Relaxed point defects in InAlSe3 (P61)

Each is one defect in a periodic cell, named by the atoms that it adds and removes. Nearby atoms may have rearranged, and its site needn't be the most stable one. Unless it was free, the lattice is the bulk crystal's, which may come from another functional.

One Se vacancy (Al18In18Se53, charge +2), relaxed in r2SCAN+rVV10:
89
Lattice="10.5125 6.0694 0 0 12.1387 0 0 0 18.7241" pbc="T T T"
Se 4.533 4.419 0.177
Se 1.059 10.353 0.185
Se 7.951 5.745 0.326
Se 0.845 5.823 0.284
Se 4.419 12.126 0.384
Al 4.534 4.09 2.581
Se 9.399 8.332 2.576
Al 1.089 10.09 2.599
Se 2.545 8.213 2.791
Se 6.052 14.412 2.799
In 1.145 6.035 3.103
In 8.181 6.029 3.142
Se 8.973 12.243 3.128
Se 5.522 6.173 3.28
Se 5.776 9.862 3.312
Se 2.018 12.199 3.305
In 4.691 12.249 3.255
Se 2.358 3.743 3.441
Se 9.419 15.885 3.469
Al 8.12 10.064 3.606
Al 9.238 12.194 5.555
Al 5.772 5.977 5.679
Al 2.232 12.068 5.714
Se 1.045 6.386 5.907
Se 8.107 6.378 5.931
Se 4.568 12.448 6.018
Se 8.395 9.993 6.068
In 5.714 10.104 6.128
In 2.318 4.111 6.247
In 9.35 16.228 6.273
Se 0.929 1.828 6.419
Se 4.416 7.828 6.421
Se 7.897 13.978 6.387
Se 4.925 3.944 6.539
Se 1.437 10.01 6.568
Al 1.223 1.971 8.816
Al 4.756 7.969 8.814
Al 8.215 14.028 8.791
Se 5.591 10.208 8.975
Se 2.063 4.176 9.071
Se 9.065 16.235 9.083
In 4.665 4.052 9.352
In 1.157 10.109 9.37
Se 2.48 7.796 9.55
Se 5.939 13.849 9.513
Se 9.44 7.834 9.558
Se 9.53 12.195 9.584
Se 6.111 6.226 9.67
In 8.037 10.073 9.716
Se 2.541 12.323 9.662
Al 2.501 8.1 11.944
Al 6.001 14.167 11.905
Al 9.519 8.066 11.972
Se 4.514 3.862 12.195
Se 1.009 9.929 12.208
Se 8.047 9.919 12.38
In 2.387 12.128 12.449
In 5.891 6.053 12.481
In 9.426 12.177 12.451
Se 1.56 5.99 12.63
Se 5.056 12.066 12.621
Se 8.549 6.014 12.733
Se 8.199 14.47 12.734
Se 1.181 2.297 12.834
Se 4.702 8.383 12.792
Al 1.27 6.149 15.032
Al 4.781 12.294 15.002
Al 8.254 6.168 15.139
Se 2.476 11.836 15.307
Se 9.454 11.872 15.282
Se 5.933 5.78 15.357
In 4.695 8.051 15.542
In 8.2 14.148 15.525
In 1.227 1.978 15.6
Se 2.569 4.262 15.783
Se 6.098 10.403 15.828
Se 9.59 16.411 15.804
Se 2.101 8.187 15.92
Se 5.6 14.341 15.855
Se 9.096 8.243 16.049
Al 5.178 10.31 17.97
Al 2.266 4.126 18.174
Al 9.303 16.131 18.19
Se 1.581 1.855 18.439
Se 4.949 8.063 18.444
Se 8.443 13.932 18.387
In 9.538 7.744 18.66
In 2.296 7.992 18.72
In 5.877 14.265 18.66

One Se vacancy (Al18In18Se53, charge -2), loosely relaxed in r2SCAN+rVV10:
89
Lattice="10.5125 6.0694 0 0 12.1387 0 0 0 18.7241" pbc="T T T"
In 5.807 14.168 0.008
In 2.313 8.012 0.102
Se 8.036 10.451 0.138
Se 4.472 4.344 0.187
Se 1.02 10.352 0.214
Se 7.905 5.894 0.278
Se 4.37 12 0.278
Se 0.861 5.852 0.39
Al 7.906 10.081 2.524
Al 4.48 4.018 2.585
Al 0.954 10.062 2.617
Se 9.423 8.247 2.797
Se 5.964 14.316 2.804
Se 2.379 8.176 2.924
In 8.108 6.015 3.11
Se 5.691 9.716 3.168
In 4.596 12.083 3.154
In 0.969 5.987 3.301
Se 5.454 6.096 3.285
Se 1.895 12.165 3.265
Se 9.262 15.813 3.405
Se 2.317 3.724 3.476
Se 8.853 12.007 3.571
Al 5.729 6.005 5.703
Al 2.242 12.006 5.659
Se 8.086 6.333 5.911
Se 4.543 12.361 5.861
Se 0.858 6.133 6.067
In 6.325 10.218 6.109
Al 8.96 11.567 6.098
In 9.312 16.144 6.218
In 2.349 4.021 6.291
Se 4.545 7.95 6.343
Se 0.954 1.752 6.446
Se 1.406 9.936 6.479
Se 4.957 3.923 6.556
Se 8.002 13.829 6.572
Al 4.932 8.151 8.7
Al 1.307 1.838 8.84
In 8.692 10.353 8.753
Se 5.927 10.241 8.94
Al 8.337 14.206 8.931
Se 9.096 16.455 9.029
Se 2.114 4.065 9.131
In 1.173 10.079 9.301
In 4.71 4.072 9.364
Se 9.55 7.765 9.482
Se 2.67 7.887 9.521
Se 2.691 12.22 9.625
Se 6.041 13.915 9.617
Se 6.097 6.271 9.653
Se 9.882 12.732 9.843
Al 9.486 8.207 11.83
Al 2.529 8.132 11.917
Se 8.079 10.084 11.927
Al 5.978 14.227 12
Se 4.503 3.933 12.231
Se 0.994 9.929 12.172
In 5.879 6.145 12.433
In 2.358 12.147 12.402
In 9.407 12.234 12.43
Se 8.528 6.112 12.637
Se 1.581 6.052 12.692
Se 5.022 12.118 12.676
Se 1.159 2.321 12.767
Se 4.687 8.446 12.848
Se 8.145 14.531 12.88
Al 8.242 6.197 15.033
Al 1.232 6.184 15.066
Al 4.713 12.24 15.069
Se 5.927 5.796 15.31
Se 2.386 11.853 15.287
Se 9.419 11.87 15.286
In 1.145 1.996 15.55
In 4.654 8.06 15.625
In 8.157 14.144 15.602
Se 2.503 4.275 15.819
Se 6.011 10.352 15.815
Se 9.546 16.443 15.784
Se 9.062 8.241 15.896
Se 5.546 14.283 15.934
Se 2.058 8.187 15.999
Al 2.187 4.111 18.214
Al 5.725 10.223 18.228
Al 9.26 16.282 18.173
Se 1.39 1.887 18.424
Se 8.416 14.076 18.426
Se 4.916 7.993 18.46
In 9.307 8.098 18.709

One Se vacancy (Al18In18Se53, charge +1, atomic moments summing to 0.5 μB), relaxed in r2SCAN+rVV10:
89
Lattice="10.5125 6.0694 0 0 12.1387 0 0 0 18.7241" pbc="T T T"
Se 4.515 4.405 0.172
Se 1.078 10.361 0.178
Se 0.868 5.846 0.268
Se 7.996 5.895 0.301
Se 4.418 12.117 0.361
Al 4.537 4.079 2.574
Al 1.084 10.079 2.582
Se 2.543 8.21 2.81
Se 9.518 8.281 2.793
Se 6.047 14.393 2.812
In 1.137 6.031 3.079
In 8.198 6.029 3.053
In 4.706 12.206 3.227
Se 8.972 12.184 3.155
Se 5.529 6.152 3.278
Se 5.832 9.835 3.349
Se 2.036 12.181 3.299
Se 2.36 3.745 3.434
Se 9.417 15.875 3.46
Al 8.184 9.98 3.705
Al 9.244 12.195 5.575
Al 5.777 5.962 5.672
Al 2.236 12.061 5.705
Se 1.051 6.383 5.913
Se 8.095 6.366 5.934
Se 4.569 12.442 6.011
In 2.308 4.102 6.232
Se 8.388 10.026 6.181
In 5.712 10.106 6.155
In 9.343 16.237 6.254
Se 0.928 1.817 6.419
Se 4.419 7.82 6.419
Se 7.901 13.983 6.392
Se 4.911 3.934 6.537
Se 1.43 10.01 6.568
Al 1.217 1.959 8.817
Al 4.743 7.959 8.81
Al 8.219 14.026 8.796
Se 5.574 10.196 9.002
Se 2.052 4.166 9.065
Se 9.066 16.23 9.082
In 4.651 4.036 9.347
In 1.154 10.108 9.372
Se 2.469 7.788 9.548
Se 9.434 7.825 9.544
Se 5.943 13.841 9.518
Se 9.521 12.195 9.607
Se 6.093 6.211 9.656
In 8.038 10.064 9.707
Se 2.541 12.316 9.664
Al 2.503 8.088 11.945
Al 5.999 14.15 11.912
Al 9.522 8.026 11.971
Se 4.51 3.846 12.186
Se 1.019 9.922 12.209
Se 8.046 9.887 12.364
In 5.891 6.04 12.467
In 2.388 12.129 12.474
In 9.416 12.146 12.492
Se 8.551 5.933 12.632
Se 1.555 5.982 12.635
Se 5.059 12.048 12.629
Se 1.189 2.287 12.799
Se 4.706 8.37 12.781
Se 8.193 14.44 12.752
Al 1.301 6.137 15.045
Al 8.3 6.144 15.042
Al 4.786 12.287 15.015
Se 5.97 5.763 15.316
Se 2.483 11.842 15.312
Se 9.479 11.882 15.315
In 1.176 1.963 15.64
In 4.735 8.03 15.552
In 8.223 14.158 15.572
Se 2.58 4.24 15.774
Se 9.075 8.24 15.787
Se 6.109 10.393 15.828
Se 9.617 16.41 15.796
Se 2.141 8.183 15.906
Se 5.618 14.328 15.867
Al 5.263 10.289 18.006
Al 2.243 4.086 18.165
Al 9.296 16.256 18.197
Se 1.346 1.915 18.413
Se 8.459 14.024 18.414
Se 4.973 8.043 18.461
In 2.313 8.012 18.716
In 9.181 8.335 18.666
In 5.883 14.273 18.677

One Se vacancy (Al18In18Se53, charge -1, atomic moments summing to 0.6 μB), relaxed in r2SCAN+rVV10:
89
Lattice="10.5125 6.0694 0 0 12.1387 0 0 0 18.7241" pbc="T T T"
In 5.825 14.179 0.016
In 2.325 8.025 0.082
Se 8.037 10.418 0.104
Se 4.488 4.353 0.188
Se 1.045 10.364 0.213
Se 7.927 5.892 0.281
Se 4.409 11.992 0.303
Se 0.875 5.867 0.376
Al 7.948 10.083 2.484
Al 4.486 4.052 2.589
Al 0.997 10.078 2.617
Se 9.476 8.274 2.792
Se 5.975 14.354 2.819
Se 2.412 8.186 2.935
In 8.137 6.05 3.103
In 4.64 12.108 3.151
In 0.976 6.021 3.275
Se 5.479 6.128 3.28
Se 5.787 9.765 3.321
Se 1.952 12.173 3.287
Se 8.831 12.127 3.368
Se 9.304 15.856 3.411
Se 2.316 3.764 3.485
Al 5.753 6.043 5.692
Al 2.286 11.988 5.681
Al 8.821 11.733 5.812
Se 8.104 6.368 5.92
Se 4.591 12.389 5.89
Se 0.711 6.079 6.079
In 6.354 10.307 6.199
In 9.345 16.194 6.207
In 2.302 4.016 6.286
Se 4.639 8.042 6.353
Se 0.967 1.718 6.454
Se 1.436 9.922 6.493
Se 7.937 13.93 6.489
Se 4.917 3.995 6.559
Al 4.866 8.121 8.74
Al 1.304 1.848 8.845
Al 8.289 14.163 8.864
Se 5.75 10.29 8.981
Se 9.102 16.384 9.034
Se 2.088 4.078 9.121
In 8.428 10.218 9.213
In 1.185 10.084 9.302
In 4.69 4.093 9.358
Se 9.548 7.701 9.521
Se 2.594 7.828 9.5
Se 2.678 12.228 9.638
Se 6.004 13.92 9.577
Se 6.1 6.285 9.658
Se 9.755 12.564 9.758
Al 2.513 8.103 11.902
Al 9.519 8.115 11.881
Al 5.977 14.212 11.969
Se 8.078 9.992 12.054
Se 4.505 3.921 12.211
Se 0.997 9.914 12.162
In 2.371 12.122 12.425
In 9.393 12.215 12.449
In 5.883 6.125 12.452
Se 8.538 6.039 12.647
Se 1.55 6.026 12.663
Se 5.037 12.104 12.66
Se 1.189 2.305 12.77
Se 4.669 8.419 12.825
Se 8.151 14.507 12.843
Al 8.257 6.172 15.046
Al 1.234 6.176 15.054
Al 4.732 12.239 15.056
Se 5.932 5.791 15.311
Se 2.408 11.843 15.286
Se 9.418 11.863 15.286
In 1.173 1.99 15.562
In 4.654 8.051 15.62
In 8.163 14.139 15.605
Se 2.519 4.279 15.808
Se 6.022 10.338 15.785
Se 9.562 16.42 15.788
Se 9.084 8.225 15.879
Se 5.557 14.282 15.928
Se 2.06 8.188 15.972
Al 2.205 4.124 18.205
Al 5.73 10.22 18.186
Al 9.28 16.27 18.183
Se 1.42 1.893 18.421
Se 8.429 14.066 18.431
Se 4.925 7.999 18.467
In 9.335 8.085 18.686

One Al vacancy (Al17In18Se54, charge -3), relaxed in r2SCAN+rVV10:
89
Lattice="10.5125 6.0694 0 0 12.1387 0 0 0 18.7241" pbc="T T T"
Se 4.528 4.358 0.155
Se 1.009 10.442 0.181
Se 8.054 10.416 0.179
Se 0.951 5.941 0.289
Se 4.456 11.987 0.324
Se 7.936 5.93 0.357
Al 4.527 4.058 2.554
Al 1.043 10.132 2.576
Al 8.065 10.118 2.576
Se 2.526 8.297 2.811
Se 9.549 8.282 2.813
Se 6.014 14.367 2.827
In 1.159 6.085 3.08
In 8.169 6.086 3.135
In 4.705 12.122 3.134
Se 9.009 12.236 3.241
Se 5.489 6.139 3.29
Se 2.043 12.198 3.293
Se 2.351 3.776 3.409
Se 5.902 9.824 3.462
Se 9.391 15.923 3.47
Al 5.744 5.98 5.701
Al 2.295 12.042 5.708
Al 9.27 12.03 5.65
Se 1.094 6.371 5.894
Se 8.076 6.36 5.942
Se 4.629 12.38 5.965
In 2.317 4.079 6.244
In 5.966 10.14 6.347
In 9.342 16.234 6.303
Se 0.987 1.797 6.36
Se 4.479 7.895 6.426
Se 7.974 13.936 6.388
Se 4.918 3.923 6.515
Se 8.532 10 6.509
Se 1.428 10.019 6.567
Al 1.092 1.893 8.814
Al 4.754 7.96 8.839
Al 8.247 13.973 8.795
Se 2.011 4.112 9.038
Se 5.702 10.115 9.131
Se 9.061 16.196 9.089
In 4.593 3.992 9.38
In 1.156 10.158 9.447
Se 9.421 7.598 9.455
Se 2.46 7.819 9.545
Se 5.959 13.837 9.532
Se 9.553 12.196 9.609
Se 2.596 12.321 9.564
Se 6.014 6.141 9.653
In 8.264 9.837 9.866
Al 5.969 14.117 11.944
Al 2.486 8.112 11.954
Se 4.41 3.761 12.215
Se 1.06 9.986 12.222
Se 8.179 9.964 12.446
In 9.292 12.193 12.401
In 2.368 12.296 12.444
In 5.881 5.896 12.573
Se 8.386 6.174 12.623
Se 5.039 12.007 12.638
Se 0.87 2.167 12.706
Se 1.461 6.06 12.651
Se 8.16 14.54 12.744
Se 4.694 8.278 12.772
Al 8.182 6.212 14.939
Al 1.217 6.22 15.043
Al 4.74 12.22 15.03
In 1.13 2.041 15.271
Se 2.453 11.897 15.4
Se 9.435 11.939 15.41
Se 5.891 5.78 15.472
In 4.685 8.069 15.531
In 8.202 14.198 15.529
Se 2.508 4.319 15.757
Se 6.063 10.343 15.782
Se 9.513 16.476 15.79
Se 2.087 8.264 15.892
Se 5.599 14.272 15.88
Se 9.077 8.187 15.96
Al 2.236 4.134 18.136
Al 5.778 10.221 18.171
Al 9.232 16.309 18.173
Se 1.468 1.943 18.437
Se 4.937 8.03 18.462
Se 8.432 14.104 18.463
In 2.346 8.141 18.673
In 9.394 8.095 18.656
In 5.842 14.186 18.678

One Al vacancy (Al17In18Se54, charge -2, atomic moments summing to 0.6 μB), loosely relaxed in r2SCAN+rVV10:
89
Lattice="10.5125 6.0694 0 0 12.1387 0 0 0 18.7241" pbc="T T T"
Se 4.531 4.358 0.145
Se 1.046 10.421 0.179
Se 8.059 10.432 0.184
Se 0.955 5.927 0.263
Se 4.453 11.983 0.318
Se 7.944 5.915 0.354
Al 4.519 4.06 2.55
Al 1.056 10.115 2.577
Al 8.056 10.133 2.583
Se 2.541 8.275 2.799
Se 9.539 8.289 2.827
Se 6.01 14.368 2.825
In 1.16 6.072 3.082
In 8.173 6.074 3.142
In 4.689 12.129 3.138
Se 9.012 12.242 3.247
Se 5.494 6.135 3.284
Se 2.029 12.193 3.298
Se 2.346 3.762 3.41
Se 5.887 9.83 3.452
Se 9.397 15.91 3.461
Al 5.743 5.977 5.693
Al 2.287 12.037 5.712
Al 9.268 12.035 5.659
Se 8.076 6.347 5.944
Se 1.095 6.361 5.904
Se 4.619 12.393 5.969
In 2.298 4.065 6.258
In 5.955 10.151 6.321
In 9.342 16.221 6.293
Se 0.964 1.783 6.374
Se 4.485 7.897 6.418
Se 7.962 13.937 6.398
Se 4.902 3.934 6.538
Se 8.519 10.008 6.522
Se 1.431 10.005 6.569
Al 1.058 1.891 8.821
Al 4.767 7.988 8.822
Al 8.234 13.988 8.802
Se 2 4.098 9.072
Se 5.659 10.158 9.114
Se 9.067 16.203 9.097
In 4.589 4.006 9.383
In 1.158 10.112 9.428
Se 9.371 7.646 9.469
Se 2.478 7.777 9.523
Se 5.947 13.847 9.545
Se 6.064 6.158 9.61
Se 9.552 12.225 9.631
Se 2.536 12.319 9.622
In 8.22 9.903 9.825
Al 2.514 8.05 11.927
Al 5.963 14.175 11.945
Se 4.497 3.895 12.211
Se 1.05 9.892 12.222
In 6.028 6.073 12.425
Se 8.034 10.042 12.412
In 9.295 12.208 12.423
In 2.286 12.22 12.462
Se 1.474 5.998 12.627
Se 4.961 12.094 12.638
Se 8.678 6.154 12.674
Se 4.713 8.346 12.745
Se 0.563 2.003 12.775
Se 8.147 14.562 12.779
Al 1.237 6.192 15.018
Al 8.271 6.199 15.017
Al 4.732 12.245 15.04
Se 5.95 5.778 15.304
In 1.088 2.009 15.423
Se 2.434 11.887 15.371
Se 9.447 11.931 15.376
In 4.73 8.072 15.528
In 8.201 14.186 15.574
Se 2.515 4.265 15.716
Se 6.07 10.372 15.773
Se 9.572 16.448 15.811
Se 2.127 8.222 15.869
Se 5.595 14.285 15.901
Se 9.026 8.22 16.004
Al 2.249 4.129 18.118
Al 5.787 10.225 18.167
Al 9.266 16.301 18.198
Se 1.452 1.935 18.412
Se 4.975 8.008 18.414
Se 8.443 14.097 18.453
In 2.376 8.112 18.672
In 9.377 8.102 18.721
In 5.846 14.181 18.701

One In vacancy (Al18In17Se54, charge -3), loosely relaxed in r2SCAN+rVV10:
89
Lattice="10.5125 6.0694 0 0 12.1387 0 0 0 18.7241" pbc="T T T"
In 2.367 8.179 0.009
In 5.84 14.169 0.004
Se 8.135 10.242 0.126
Se 4.642 4.406 0.168
Se 0.983 10.431 0.171
Se 4.403 11.986 0.25
Se 1.019 5.973 0.269
Al 8.095 10.021 2.441
In 8.22 6.185 2.514
Al 4.588 4.076 2.558
Al 0.962 10.153 2.569
Se 5.997 14.318 2.846
Se 2.459 8.336 2.895
In 1.14 6.076 3.036
In 4.595 12.122 3.04
Se 5.617 6.108 3.301
Se 1.943 12.24 3.293
Se 9.012 12.166 3.254
Se 2.386 3.783 3.391
Se 9.327 8.282 3.388
Se 5.866 9.879 3.387
Se 9.271 16.05 3.412
Al 9.29 12.036 5.64
Al 5.838 5.948 5.693
Al 2.242 12.019 5.684
Se 1.099 6.323 5.938
Se 4.562 12.376 5.948
In 5.845 10.099 6.142
In 2.33 4.04 6.191
In 9.276 16.306 6.202
Se 8.006 6.36 6.358
Se 4.45 7.825 6.388
Se 8.016 13.939 6.412
Se 0.962 1.774 6.452
Se 4.925 3.902 6.52
Se 1.363 9.991 6.542
Se 8.438 10.039 6.59
Al 4.741 7.973 8.78
Al 8.289 14.027 8.814
Al 1.233 1.908 8.86
Se 5.569 10.173 9.03
Se 2.075 4.122 9.057
Se 9.074 16.218 9.161
In 4.67 3.995 9.323
In 1.144 10.099 9.373
In 8.173 10.079 9.355
Se 2.467 7.791 9.549
Se 5.992 13.812 9.523
Se 9.469 7.766 9.56
Se 6.032 6.206 9.69
Se 2.574 12.268 9.668
Se 9.604 12.263 9.684
Al 5.972 14.104 11.93
Al 2.496 8.098 11.958
Al 9.492 8.056 12.01
Se 4.509 3.819 12.168
Se 1.014 9.93 12.22
Se 7.979 9.909 12.156
In 5.855 6.048 12.487
In 9.376 12.086 12.509
In 2.294 12.205 12.524
Se 8.519 5.911 12.567
Se 1.17 2.364 12.713
Se 1.536 6.005 12.664
Se 4.965 12.049 12.67
Se 4.677 8.37 12.807
Se 8.146 14.385 12.797
Al 8.317 6.165 14.985
Al 1.299 6.137 15.086
Al 4.703 12.235 15.086
Se 5.963 5.793 15.276
Se 9.469 11.845 15.315
Se 2.371 11.917 15.333
Se 9.06 8.27 15.584
In 8.178 14.101 15.627
In 4.732 8.072 15.67
Se 2.541 4.218 15.795
Se 6.049 10.382 15.806
Se 9.556 16.366 15.755
Se 2.115 8.214 15.874
Se 5.575 14.285 15.891
In 1.046 1.952 16.092
Al 2.338 4.115 18.218
Al 9.186 16.315 18.163
Al 5.9 10.26 18.259
Se 8.443 14.054 18.433
Se 4.945 8.053 18.473
Se 1.347 2.086 18.657
Se 8.029 6.092 18.71

One In vacancy (Al18In17Se54, charge -2, atomic moments summing to 0.6 μB), loosely relaxed in r2SCAN+rVV10:
89
Lattice="10.5125 6.0694 0 0 12.1387 0 0 0 18.7241" pbc="T T T"
Se 4.64 4.408 0.164
Se 1.003 10.418 0.153
Se 0.992 5.951 0.259
Se 8.175 10.01 0.27
Se 4.472 11.95 0.26
In 8.117 5.984 2.436
Al 4.544 4.052 2.546
Al 0.978 10.133 2.548
Al 7.983 9.949 2.586
Se 5.997 14.336 2.833
Se 2.458 8.308 2.873
In 1.12 6.063 3.017
In 4.584 12.153 3.023
Se 5.567 6.109 3.273
Se 8.983 12.075 3.27
Se 1.926 12.233 3.281
Se 2.354 3.769 3.412
Se 9.288 15.961 3.406
Se 5.76 9.868 3.461
Se 9.112 8.058 3.618
Al 5.822 6.032 5.665
Al 2.245 12.073 5.676
Al 9.287 12.066 5.658
Se 1.096 6.366 5.912
Se 4.555 12.477 5.938
In 2.366 4.102 6.208
Se 8.088 6.491 6.185
In 5.799 10.199 6.214
In 9.323 16.316 6.174
Se 0.984 1.834 6.448
Se 4.449 7.88 6.395
Se 8.008 13.983 6.389
Se 4.982 3.977 6.519
Se 1.399 10.035 6.537
Se 8.403 10.083 6.596
Al 4.722 8.003 8.793
Al 8.273 14.068 8.796
Al 1.253 1.957 8.856
Se 2.093 4.176 9.043
Se 5.544 10.212 9.06
Se 9.062 16.29 9.065
In 4.684 4.033 9.342
In 1.149 10.144 9.377
In 8.152 10.117 9.386
Se 2.447 7.814 9.539
Se 9.477 7.807 9.526
Se 5.984 13.841 9.512
Se 6.054 6.245 9.655
Se 2.579 12.309 9.667
Se 9.593 12.302 9.667
Al 5.971 14.11 11.929
Al 2.489 8.105 11.952
Al 9.51 8.056 11.963
Se 4.519 3.843 12.16
Se 1.004 9.947 12.2
Se 7.995 9.908 12.164
Se 8.53 5.922 12.549
In 5.872 6.066 12.49
In 9.388 12.092 12.505
In 2.301 12.215 12.542
Se 1.164 2.364 12.723
Se 1.544 6.001 12.65
Se 4.974 12.052 12.684
Se 4.674 8.379 12.8
Se 8.154 14.392 12.776
Al 8.336 6.157 14.971
Al 1.302 6.106 15.075
Al 4.73 12.215 15.111
Se 5.981 5.781 15.265
Se 9.467 11.832 15.306
Se 2.395 11.891 15.348
In 8.184 14.09 15.594
In 4.749 8.059 15.667
Se 9.074 8.233 15.665
Se 9.577 16.343 15.719
Se 2.526 4.178 15.804
Se 6.09 10.362 15.844
Se 2.128 8.18 15.866
Se 5.583 14.287 15.883
In 1.056 1.9 16.146
Al 9.222 16.267 18.12
Al 2.334 4.103 18.223
Al 5.95 10.192 18.3
Se 8.449 14.022 18.424
Se 4.938 8.012 18.469
Se 1.406 2.05 18.71
Se 8.074 6.064 18.665
In 2.36 8.149 18.709
In 5.848 14.175 18.7

One interstitial Se atom (Al18In18Se55, charge -2), loosely relaxed in r2SCAN+rVV10:
91
Lattice="10.5125 6.0694 0 0 12.1387 0 0 0 18.7241" pbc="T T T"
Se 4.49 4.302 0.132
Se 7.901 10.544 0.197
Se 4.253 11.943 0.23
Se 0.858 5.919 0.296
Se 0.731 10.413 0.346
Se 7.534 16.479 1.546
Al 4.796 4.08 2.524
Se 9.455 8.163 2.632
Al 8.01 10.046 2.572
Al 1.008 10.026 2.723
Se 2.539 8.23 2.799
Se 6.037 14.169 2.78
In 1.217 5.985 3.099
In 4.599 12.069 3.107
Se 9.045 12.105 3.309
Se 2.518 3.714 3.387
In 8.134 6.03 3.353
Se 1.974 12.117 3.4
Se 5.364 6.218 3.463
Se 5.839 9.764 3.468
Se 9.536 15.806 3.902
Al 9.3 11.999 5.712
Al 5.734 5.966 5.789
Al 2.332 11.998 5.79
Se 1.126 6.297 5.936
Se 4.635 12.411 6.038
Se 8.07 6.334 6.08
In 2.387 4.012 6.151
In 5.849 10.125 6.259
Se 0.992 1.754 6.449
Se 4.446 7.863 6.517
Se 8.003 13.865 6.49
In 9.452 16.199 6.47
Se 4.974 3.883 6.603
Se 8.46 9.942 6.558
Se 1.57 9.985 6.757
Al 1.27 1.926 8.852
Al 4.766 7.997 8.894
Al 8.261 13.975 8.86
Se 2.083 4.14 9.049
Se 5.608 10.196 9.118
Se 9.102 16.189 9.189
In 4.676 4.026 9.378
In 8.207 10.032 9.362
In 1.223 10.104 9.46
Se 5.968 13.817 9.539
Se 2.488 7.75 9.598
Se 9.518 7.721 9.585
Se 6.126 6.217 9.679
Se 9.629 12.227 9.67
Se 2.626 12.31 9.702
Al 5.97 14.142 11.926
Al 2.495 8.087 11.977
Al 9.518 8.053 12.015
Se 4.536 3.877 12.161
Se 1.019 9.938 12.235
Se 8.019 9.904 12.151
In 5.956 6.102 12.469
In 9.357 12.128 12.46
In 2.386 12.163 12.478
Se 5.047 12.038 12.641
Se 1.254 2.365 12.68
Se 1.517 6.013 12.666
Se 8.17 14.467 12.705
Se 8.573 6.034 12.831
Se 4.671 8.407 12.788
Al 1.18 6.227 15.049
Al 4.728 12.223 15.033
Se 5.859 5.799 15.168
Se 9.369 11.922 15.236
Se 2.388 11.9 15.285
Al 8.229 6.304 15.427
In 1.223 2.097 15.489
Se 9.19 8.542 15.532
In 8.114 14.225 15.495
In 4.59 8.033 15.59
Se 2.541 4.389 15.778
Se 6.002 10.318 15.78
Se 5.481 14.303 15.805
Se 9.532 16.409 15.832
Se 1.986 8.295 15.872
Se 7.802 6.406 17.902
Al 2.216 4.174 18.169
Al 5.639 10.207 18.166
Se 8.334 13.957 18.185
Al 8.906 16.343 18.286
Se 1.37 1.972 18.369
Se 4.775 8.004 18.416
In 9.313 8.368 18.42
In 2.17 8.193 18.705
In 5.771 14.082 18.653

One interstitial Se atom (Al18In18Se55, charge -1, atomic moments summing to 0.6 μB), relaxed in r2SCAN+rVV10:
91
Lattice="10.5125 6.0694 0 0 12.1387 0 0 0 18.7241" pbc="T T T"
Se 4.501 4.327 0.177
Se 7.958 10.53 0.188
Se 0.89 5.924 0.31
Se 0.881 10.435 0.278
Se 4.344 11.994 0.279
Se 7.674 4.569 1.365
Al 4.615 4.072 2.585
Al 8.013 10.096 2.57
Se 9.461 8.205 2.679
Al 1.022 10.072 2.673
Se 2.529 8.252 2.827
Se 6.038 14.293 2.797
In 1.178 6.032 3.116
In 4.639 12.134 3.118
Se 9.017 12.161 3.311
Se 2.397 3.719 3.425
In 8.147 6.091 3.417
Se 5.395 6.187 3.438
Se 1.993 12.163 3.362
Se 5.839 9.815 3.454
Se 9.492 15.859 3.801
Al 9.278 12.018 5.715
Al 5.701 5.963 5.791
Al 2.301 12.012 5.756
Se 1.099 6.319 5.953
Se 4.616 12.42 5.999
Se 8.039 6.332 6.122
In 2.332 4.028 6.215
In 5.841 10.134 6.259
Se 0.955 1.753 6.446
In 9.402 16.19 6.438
Se 4.426 7.875 6.493
Se 8.449 9.955 6.548
Se 7.973 13.889 6.477
Se 4.927 3.884 6.592
Se 1.51 9.989 6.693
Al 1.244 1.903 8.849
Al 4.745 7.994 8.877
Al 8.244 13.984 8.861
Se 2.051 4.122 9.074
Se 5.589 10.197 9.105
Se 9.085 16.196 9.181
In 4.65 4.012 9.384
In 8.186 10.035 9.367
In 1.196 10.092 9.441
Se 5.952 13.811 9.538
Se 9.486 7.716 9.574
Se 2.47 7.752 9.59
Se 6.089 6.207 9.674
Se 9.611 12.226 9.66
Se 2.601 12.291 9.695
Al 5.963 14.126 11.928
Al 9.493 8.042 11.99
Al 2.487 8.087 11.976
Se 4.514 3.852 12.172
Se 1 9.927 12.233
Se 8.003 9.894 12.167
In 5.909 6.079 12.467
In 2.366 12.144 12.488
In 9.369 12.103 12.454
Se 1.209 2.335 12.715
Se 1.526 5.999 12.662
Se 5.025 12.034 12.655
Se 8.166 14.43 12.717
Se 8.543 6.001 12.774
Se 4.667 8.392 12.796
Al 4.729 12.23 15.05
Al 1.207 6.189 15.051
Se 5.868 5.768 15.193
Se 9.397 11.863 15.245
Al 8.245 6.215 15.289
Se 2.396 11.889 15.312
In 1.202 2.065 15.524
In 8.139 14.158 15.497
In 4.633 8.032 15.601
Se 9.148 8.436 15.628
Se 9.585 16.361 15.743
Se 2.554 4.339 15.788
Se 6.013 10.33 15.793
Se 5.521 14.299 15.839
Se 2.027 8.247 15.894
Se 7.83 6.326 17.933
Al 2.233 4.166 18.181
Al 5.684 10.226 18.182
Se 8.412 13.955 18.213
Al 9.114 16.296 18.179
Se 1.395 1.964 18.405
Se 4.845 8.014 18.438
In 9.333 8.306 18.528
In 2.245 8.159 18.716
In 5.844 14.143 18.671
